Relaxed crystal structures

InO(OH) (Pmn21), relaxed in HSE06:
{"group": "Pmn2_1", "cell": {"a": 3.291, "b": 4.606, "c": 5.293}, "sites": [["In", "2a", 0, 0.2242, 0], ["O", "2a", 0, 0.0201, 0.3606], ["O", "2a", 0, 0.4853, 0.6371], ["H", "2a", 0, 0.3096, 0.5232]]}

LiInO2 (I41/amd), relaxed in HSE06:
{"group": "I4_1/amd", "origin": 2, "cell": {"a": 4.303, "c": 9.445}, "sites": [["Li", "4a", 0, 0.75, 0.125], ["In", "4b", 0, 0.25, 0.375], ["O", "8e", 0, 0.25, 0.1442]]}

RbInTe2 (I4/mcm), relaxed in HSE06:
{"group": "I4/mcm", "cell": {"a": 8.996, "c": 7.465}, "sites": [["Rb", "4a", 0, 0, 0.25], ["In", "4b", 0, 0.5, 0.25], ["Te", "8h", 0.1668, 0.6668, 0]]}

LiInSe2 (I-42d), relaxed in HSE06:
{"group": "I-42d", "cell": {"a": 5.991, "c": 11.732}, "sites": [["Li", "4a", 0, 0, 0], ["In", "4b", 0, 0, 0.5], ["Se", "8d", 0.2445, 0.25, 0.125]]}

AgInS2 (I-42d), relaxed in HSE06:
{"group": "I-42d", "cell": {"a": 5.914, "c": 11.352}, "sites": [["Ag", "4a", 0, 0, 0], ["In", "4b", 0, 0, 0.5], ["S", "8d", 0.2651, 0.25, 0.125]]}

AgInO2 (R-3m), relaxed in HSE06:
{"group": "R-3m", "cell": {"a": 3.295, "c": 18.89}, "sites": [["Ag", "3a", 0, 0, 0], ["In", "3b", 0, 0, 0.5], ["O", "6c", 0, 0, 0.1103]]}

NaInTe2 (I4/mcm), relaxed in HSE06:
{"group": "I4/mcm", "cell": {"a": 8.358, "c": 7.237}, "sites": [["Na", "4a", 0, 0, 0.25], ["In", "4b", 0, 0.5, 0.25], ["Te", "8h", 0.1827, 0.6827, 0]]}

NaInTe2 (Ibam), relaxed in HSE06:
{"group": "Ibam", "cell": {"a": 7.903, "b": 8.984, "c": 7.232}, "sites": [["Na", "4a", 0, 0, 0.25], ["In", "4b", 0.5, 0, 0.25], ["Te", "8j", 0.1984, 0.6658, 0]]}
